Relaxed point defects in CuBaLuSe3 (Cmcm)

Each is one defect in a periodic cell, named by the atoms that it adds and removes. Nearby atoms may have rearranged, and its site needn't be the most stable one. Unless it was free, the lattice is the bulk crystal's, which may come from another functional.

One interstitial H atom (Ba10Cu10HLu10Se30, charge +1), loosely relaxed in r2SCAN:
61
Lattice="0 0 10.4781 -10.3046 -7.0002 0 10.3046 -7.0002 0" pbc="T T T"
Lu -6.227 -7.008 0
Lu 6.227 -7.007 0
H 0.056 -10.22 0.341
Se -4.141 -8.864 0.603
Se 4.143 -8.863 0.605
Se 0.006 -8.747 0.639
Se -2.046 -1.855 0.603
Se 2.049 -1.855 0.602
Se 0.001 -13.046 2.608
Cu -8.248 -7.458 2.613
Cu -4.122 -7.489 2.62
Cu 4.127 -7.488 2.621
Cu 8.251 -7.458 2.613
Se -6.172 -6.08 2.616
Se -2.048 -6.122 2.601
Se 2.055 -6.117 2.605
Se 6.176 -6.079 2.616
Ba -4.099 -3.556 2.626
Ba 0.001 -3.561 2.611
Ba 4.103 -3.556 2.627
Ba -2.111 -10.576 2.716
Ba 2.116 -10.577 2.727
Cu 0.007 -7.439 2.794
Se -4.132 -8.859 4.644
Se 4.134 -8.858 4.645
Se -2.056 -1.858 4.621
Se 2.057 -1.858 4.621
Se 0 -8.888 4.681
Lu -6.184 -7.013 5.235
Lu 6.186 -7.012 5.235
Lu 0.001 -0.019 5.217
Lu -2.073 -7 5.259
Lu 2.075 -7 5.261
Se -2.068 -12.167 5.828
Se 2.071 -12.167 5.83
Se -4.115 -5.156 5.842
Se 0.002 -5.163 5.845
Se 4.118 -5.157 5.843
Ba 0 -10.491 7.716
Ba -4.121 -10.445 7.828
Ba 4.123 -10.444 7.828
Se 0.001 -0.92 7.849
Se -6.191 -7.925 7.86
Se -2.059 -7.946 7.871
Se 2.061 -7.948 7.872
Se 6.193 -7.927 7.86
Cu -8.245 -6.53 7.868
Cu -4.118 -6.543 7.85
Cu 0.002 -6.543 7.856
Cu 4.118 -6.544 7.853
Cu 8.245 -6.53 7.867
Ba -2.046 -3.446 7.855
Ba 2.049 -3.447 7.854
Se -2.04 -12.115 9.867
Se 2.038 -12.114 9.867
Se -0.001 -5.235 9.91
Se -4.174 -5.118 9.854
Se 4.174 -5.118 9.854
Lu -2.227 -6.935 10.428
Lu 2.226 -6.934 10.431
Lu -0.001 -13.996 10.469

One interstitial H atom (Ba10Cu10HLu10Se30, charge -1), loosely relaxed in r2SCAN:
61
Lattice="0 0 10.4781 -10.3046 -7.0002 0 10.3046 -7.0002 0" pbc="T T T"
Lu -2.084 -7.009 0.012
Lu 6.213 -7.01 0.009
Lu 2.063 -6.597 0.21
Se 2.061 -1.717 0.528
Se -4.16 -8.834 0.593
Se 0.005 -8.766 0.637
Se 4.121 -8.764 0.634
Se -2.017 -1.833 0.592
H 2.064 -4.675 0.906
Ba 0.139 -3.669 2.399
Ba 3.985 -3.669 2.402
Se 0.013 -13.012 2.598
Ba -2.085 -10.524 2.601
Ba 2.066 -10.453 2.595
Cu -8.243 -7.421 2.597
Cu -4.164 -7.444 2.599
Cu 8.29 -7.445 2.601
Se -2.083 -6.065 2.638
Se 6.208 -6.064 2.637
Se -6.194 -6.011 2.597
Ba -4.095 -3.522 2.598
Cu -0.082 -7.504 2.701
Cu 4.202 -7.501 2.698
Se 2.06 -6.29 2.92
Se -4.156 -8.871 4.584
Se -2.023 -1.872 4.586
Se 2.062 -1.874 4.561
Se -0.037 -8.922 4.715
Se 4.164 -8.92 4.715
Lu -6.197 -7.023 5.194
Lu 0.021 -0.024 5.194
Lu -2.079 -7.029 5.254
Lu 6.208 -7.027 5.252
Lu 2.063 -7.102 5.463
Se -2.041 -12.171 5.833
Se 2.063 -12.153 5.819
Se -4.134 -5.17 5.834
Se 0.001 -5.185 5.866
Se 4.129 -5.186 5.863
Ba -4.105 -10.448 7.766
Se -6.19 -7.931 7.832
Cu -0.038 -6.583 7.844
Cu 4.164 -6.586 7.842
Cu -8.242 -6.525 7.834
Ba -2.07 -3.446 7.767
Se 0.012 -0.931 7.832
Ba 0.007 -10.434 7.857
Ba 4.117 -10.434 7.856
Se -2.089 -7.959 7.872
Se 6.218 -7.962 7.868
Cu -4.131 -6.541 7.857
Cu 8.254 -6.541 7.855
Ba 2.062 -3.467 7.877
Se 2.064 -7.902 8.082
Se -2.056 -12.112 9.842
Se 2.061 -12.095 9.83
Se -4.125 -5.112 9.843
Se -0.177 -5.11 9.779
Se 4.302 -5.113 9.776
Lu -0.002 -13.94 10.449
Lu -6.178 -6.939 10.45

One interstitial H atom (Ba10Cu10HLu10Se30, atomic moments summing to 0.7 μB), relaxed in r2SCAN:
61
Lattice="0 0 10.4781 -10.3046 -7.0002 0 10.3046 -7.0002 0" pbc="T T T"
Lu -2.074 -7.005 0.012
Lu 6.199 -7.005 0.009
Lu 2.064 -6.848 0.091
Se -4.131 -8.847 0.6
Se 0.008 -8.809 0.627
Se 4.119 -8.809 0.627
Se -2.046 -1.843 0.599
Se 2.063 -1.807 0.573
H 2.076 -4.777 0.79
Se 0.005 -13.046 2.603
Ba -2.067 -10.538 2.61
Ba 2.066 -10.514 2.611
Cu -4.138 -7.453 2.605
Cu 8.262 -7.451 2.608
Cu -8.243 -7.446 2.599
Se -2.068 -6.06 2.631
Se 6.192 -6.061 2.63
Se -6.186 -6.048 2.603
Ba 0.03 -3.569 2.556
Ba 4.095 -3.574 2.558
Ba -4.119 -3.538 2.609
Cu -0.024 -7.46 2.654
Cu 4.144 -7.457 2.654
Se 2.06 -6.145 2.76
Se -4.131 -8.857 4.608
Se -2.049 -1.855 4.61
Se 2.062 -1.856 4.599
Se -0.011 -8.869 4.662
Se 4.134 -8.869 4.661
Lu -10.298 -7.002 5.214
Lu -6.185 -7.002 5.215
Lu -2.069 -7.003 5.248
Lu 6.194 -7.004 5.247
Lu 2.063 -7.044 5.367
Se -2.051 -12.153 5.836
Se 2.063 -12.148 5.83
Se -4.125 -5.153 5.836
Se 0.003 -5.158 5.865
Se 4.125 -5.161 5.862
Ba -4.115 -10.438 7.812
Se -6.181 -7.926 7.841
Cu -8.243 -6.535 7.841
Ba -2.082 -3.439 7.816
Ba 2.077 -3.44 7.849
Se 0.002 -0.929 7.84
Ba 0.005 -10.451 7.855
Ba 4.13 -10.452 7.854
Se -2.063 -7.936 7.867
Se 6.19 -7.936 7.865
Cu -0.005 -6.554 7.858
Cu 4.13 -6.556 7.859
Cu -4.12 -6.536 7.852
Cu 8.245 -6.536 7.851
Se 2.064 -7.932 7.962
Se -0.074 -5.12 9.83
Se 4.199 -5.121 9.83
Se -2.06 -12.133 9.855
Se 2.063 -12.132 9.851
Se -4.12 -5.134 9.857
Lu -0.003 -13.977 10.46
Lu -6.175 -6.979 10.459
